Relaxed crystal structures

Zn5Te4Se (P3m1), relaxed in r2SCAN+rVV10:
{"group": "P3m1", "cell": {"a": 4.239, "c": 34.794}, "sites": [["Zn", "1a", 0, 0, 0], ["Zn", "1a", 0, 0, 0.193], ["Zn", "1a", 0, 0, 0.3862], ["Zn", "1a", 0, 0, 0.591], ["Zn", "1a", 0, 0, 0.7955], ["Zn", "1b", "1/3", "2/3", 0.1024], ["Zn", "1b", "1/3", "2/3", 0.2957], ["Zn", "1b", "1/3", "2/3", 0.4888], ["Zn", "1b", "1/3", "2/3", 0.6933], ["Zn", "1b", "1/3", "2/3", 0.8978], ["Te", "1a", 0, 0, 0.0756], ["Te", "1a", 0, 0, 0.2689], ["Te", "1a", 0, 0, 0.4622], ["Te", "1a", 0, 0, 0.6666], ["Te", "1a", 0, 0, 0.8711], ["Te", "1b", "1/3", "2/3", 0.5644], ["Te", "1b", "1/3", "2/3", 0.7689], ["Te", "1b", "1/3", "2/3", 0.9734], ["Se", "1b", "1/3", "2/3", 0.1729], ["Se", "1b", "1/3", "2/3", 0.3661]]}

Zn5Te4Se (I-4), relaxed in r2SCAN+rVV10:
{"group": "I-4", "cell": {"a": 9.481, "c": 5.997}, "sites": [["Se", "2a", 0, 0, 0], ["Te", "8g", 0.2036, 0.3995, 0.0002], ["Zn", "8g", 0.0952, 0.1914, 0.2346], ["Zn", "2d", 0, 0.5, 0.75]]}

Ag2CdSiTe3Se (Cm), relaxed in r2SCAN+rVV10:
{"group": "Cm", "cell": {"a": 8.663, "b": 8.77, "c": 7.52, "beta": 124.36}, "sites": [["Ag", "4b", 0, 0.2337, 0], ["Cd", "2a", 0.5092, 0, 0.4812], ["Si", "2a", 0.0176, 0, 0.4793], ["Te", "2a", 0.6625, 0, 0.2296], ["Te", "4b", 0.121, 0.2275, 0.7279], ["Se", "2a", 0.1268, 0, 0.2633]]}

BaAg2SiTe4 (I222), relaxed in r2SCAN+rVV10:
{"group": "I222", "cell": {"a": 7.497, "b": 7.732, "c": 8.733}, "sites": [["Ag", "4i", 0, 0, 0.3258], ["Ba", "2b", 0.5, 0, 0], ["Si", "2d", 0, 0.5, 0], ["Te", "8k", 0.1939, 0.3071, 0.8378]]}
